Relaxed structures: P4/mmm MnIr(110) on Cmcm TiSi2(021)

4 cells of MnIr(110) on 2 of TiSi2(021), with [001] along [100]; the film is strained by −1.1% and −2.1% in the plane and +1.8% along its normal. The learned potential PET-MAD placed the film on the substrate, for up to three pairs of terminations. DFT then relaxed up to 6 Å on each side of the interface, with the rest of the substrate held and the rest of the film rigid, and the same atoms of each slab alone.

The strained slab of P4/mmm MnIr(110) alone (24 Ir and 24 Mn atoms), relaxed in r2SCAN+rVV10:
48
Lattice="3.5224 0 0 0 15.2666 0 0 0 23.04" pbc="T T F"
Mn 2.643 1.883 6.563
Mn 2.643 5.7 6.563
Mn 2.643 9.517 6.563
Mn 2.643 13.333 6.563
Ir 0.881 3.792 6.685
Ir 0.881 7.608 6.685
Ir 0.881 11.425 6.685
Ir 0.881 15.242 6.685
Ir 0.882 1.883 8.592
Mn 2.643 3.792 8.591
Ir 0.882 5.7 8.592
Mn 2.643 7.608 8.591
Ir 0.882 9.517 8.592
Mn 2.643 11.425 8.591
Ir 0.882 13.333 8.592
Mn 2.643 15.242 8.591
Mn 2.643 1.883 10.542
Mn 2.643 5.7 10.542
Mn 2.643 9.517 10.542
Mn 2.643 13.333 10.542
Ir 0.882 3.792 10.555
Ir 0.882 7.608 10.555
Ir 0.882 11.425 10.555
Ir 0.882 15.242 10.555
Ir 0.882 1.883 12.501
Mn 2.643 3.792 12.501
Ir 0.882 5.7 12.501
Mn 2.643 7.608 12.501
Ir 0.882 9.517 12.501
Mn 2.643 11.425 12.501
Ir 0.882 13.333 12.501
Mn 2.643 15.242 12.501
Mn 2.643 1.883 14.465
Ir 0.882 3.792 14.465
Mn 2.643 5.7 14.465
Ir 0.882 7.608 14.465
Mn 2.643 9.517 14.465
Ir 0.882 11.425 14.465
Mn 2.643 13.333 14.465
Ir 0.882 15.242 14.465
Ir 0.882 1.883 16.428
Mn 2.643 3.792 16.428
Ir 0.882 5.7 16.428
Mn 2.643 7.608 16.428
Ir 0.882 9.517 16.428
Mn 2.643 11.425 16.428
Ir 0.882 13.333 16.428
Mn 2.643 15.242 16.428
